Relaxed structures: Fm-3m CoSi2(110) on Pm-3m MgAg(110)

3 cells of CoSi2(110) on 4 of MgAg(110), with [1-1-2] along [001]; the film is strained by +1.1% and +1.1% in the plane and −1.0% along its normal. The learned potential PET-MAD placed the film on the substrate, for up to three pairs of terminations. DFT then relaxed up to 6 Å on each side of the interface, with the rest of the substrate held and the rest of the film rigid, and the same atoms of each slab alone.

The interface (20 Ag, 21 Co, 20 Mg and 42 Si atoms), relaxed in r2SCAN+rVV10:
103
Lattice="6.5716 0 0 0 9.2937 0 0 0 35.84" pbc="T T F"
Mg 0.001 0.001 6.587
Mg 3.287 0.001 6.587
Mg 0.001 4.648 6.587
Mg 3.287 4.648 6.587
Ag 1.644 2.325 6.803
Ag 4.93 2.325 6.803
Ag 1.644 6.972 6.803
Ag 4.93 6.972 6.803
Ag 1.643 4.645 8.943
Ag 4.928 4.645 8.943
Ag 1.643 9.292 8.943
Ag 4.928 9.292 8.943
Mg 0.001 2.321 9.018
Mg 3.286 2.321 9.018
Mg 0.001 6.968 9.018
Mg 3.286 6.968 9.018
Mg 0 0 11.283
Mg 3.286 0 11.283
Ag 1.643 2.323 11.283
Ag 4.929 2.323 11.283
Mg 0 4.647 11.283
Mg 3.286 4.647 11.283
Ag 1.643 6.97 11.283
Ag 4.929 6.97 11.283
Mg 3.283 2.325 13.595
Mg 6.571 2.326 13.604
Ag 1.683 4.664 13.633
Mg 3.286 6.972 13.629
Mg 6.569 6.971 13.581
Ag 4.888 9.282 13.631
Ag 4.894 4.663 13.681
Ag 1.673 9.28 13.678
Mg 6.509 0.077 15.871
Ag 1.7 2.265 15.872
Ag 4.864 2.386 15.869
Mg 0.061 4.573 15.872
Ag 1.54 6.947 15.918
Ag 5.026 6.999 15.924
Mg 3.321 4.685 16.034
Mg 3.245 9.259 16.029
Co 6.559 2.328 18.119
Co 2.13 5.43 18.224
Co 4.412 8.518 18.227
Si 4.393 1.523 18.257
Si 2.151 3.132 18.259
Si 4.311 6.213 18.294
Si 2.231 7.736 18.293
Si 6.516 0.053 18.45
Si 0.025 4.603 18.449
Co 3.272 2.328 20.046
Si 3.295 0.001 20.089
Si 1.085 1.586 20.076
Si 5.458 3.068 20.076
Si 3.247 4.655 20.088
Co 5.432 5.42 20.109
Si 1.072 6.213 20.122
Si 5.47 7.735 20.123
Co 1.11 8.528 20.108
Si 4.366 1.555 21.947
Co 6.557 2.327 21.95
Si 2.176 3.1 21.946
Si 6.555 0.012 21.967
Si 6.559 4.643 21.967
Co 2.166 5.42 21.966
Si 4.344 6.204 21.974
Si 2.198 7.745 21.974
Co 4.375 8.528 21.967
Si 3.258 0.013 23.827
Si 1.093 1.544 23.827
Co 3.271 2.328 23.827
Si 5.449 3.111 23.827
Si 3.284 4.642 23.827
Co 5.462 5.426 23.827
Si 1.067 6.209 23.827
Si 5.474 7.74 23.827
Co 1.081 8.524 23.827
Si 6.541 0.012 25.662
Si 4.381 1.541 25.663
Co 6.554 2.324 25.686
Si 2.159 3.11 25.662
Si 0 4.639 25.663
Co 2.172 5.422 25.686
Si 4.35 6.208 25.662
Si 2.19 7.737 25.663
Co 4.363 8.52 25.686
Si 3.261 0.009 27.533
Si 1.088 1.546 27.534
Co 3.268 2.326 27.533
Si 5.451 3.107 27.533
Si 3.278 4.644 27.534
Co 5.458 5.424 27.533
Si 1.07 6.205 27.533
Si 5.469 7.742 27.534
Co 1.077 8.522 27.533
Si 6.48 0.058 29.288
Si 4.441 1.502 29.287
Co 6.555 2.328 29.345
Si 2.099 3.156 29.288
Si 0.06 4.6 29.287
Co 2.174 5.426 29.345
Si 4.289 6.254 29.288
Si 2.25 7.698 29.287
Co 4.365 8.524 29.345

The strained slab of Fm-3m CoSi2(110) alone (21 Co and 42 Si atoms), relaxed in r2SCAN+rVV10:
63
Lattice="6.5716 0 0 0 9.2937 0 0 0 25.6" pbc="T T F"
Co 6.555 2.33 7.205
Co 2.174 5.428 7.205
Co 4.364 8.526 7.205
Si 6.515 0.034 7.294
Si 4.404 1.529 7.294
Si 2.134 3.132 7.293
Si 0.023 4.626 7.294
Si 4.324 6.23 7.294
Si 2.213 7.724 7.294
Si 3.269 0.004 9.062
Si 1.079 1.558 9.062
Co 3.269 2.33 9.077
Si 5.459 3.102 9.062
Si 3.269 4.656 9.062
Co 5.46 5.428 9.076
Si 1.078 6.2 9.062
Si 5.46 7.754 9.062
Co 1.078 8.526 9.077
Si 6.544 0.012 10.939
Si 4.375 1.551 10.939
Co 6.555 2.33 10.934
Si 2.163 3.11 10.939
Si 6.566 4.649 10.939
Co 2.174 5.428 10.934
Si 4.354 6.208 10.939
Si 2.185 7.746 10.939
Co 4.364 8.526 10.934
Si 3.256 0.016 12.802
Si 1.091 1.547 12.802
Co 3.269 2.331 12.802
Si 5.447 3.113 12.802
Si 3.282 4.644 12.802
Co 5.46 5.428 12.802
Si 1.066 6.211 12.802
Si 5.472 7.742 12.802
Co 1.079 8.526 12.802
Si 6.539 0.015 14.637
Si 4.379 1.544 14.638
Si 2.158 3.113 14.637
Si 6.569 4.642 14.638
Si 4.348 6.211 14.637
Si 2.188 7.739 14.638
Co 6.552 2.327 14.661
Co 2.171 5.425 14.661
Co 4.361 8.523 14.661
Si 3.259 0.012 16.508
Si 1.086 1.549 16.509
Co 3.266 2.329 16.508
Si 5.449 3.11 16.508
Si 3.276 4.647 16.509
Co 5.457 5.426 16.508
Si 1.068 6.208 16.508
Si 5.467 7.745 16.509
Co 1.075 8.524 16.508
Si 6.478 0.061 18.263
Si 4.439 1.505 18.262
Co 6.553 2.331 18.32
Si 2.097 3.159 18.263
Si 0.058 4.603 18.262
Co 2.172 5.429 18.32
Si 4.287 6.257 18.263
Si 2.248 7.701 18.262
Co 4.363 8.527 18.32
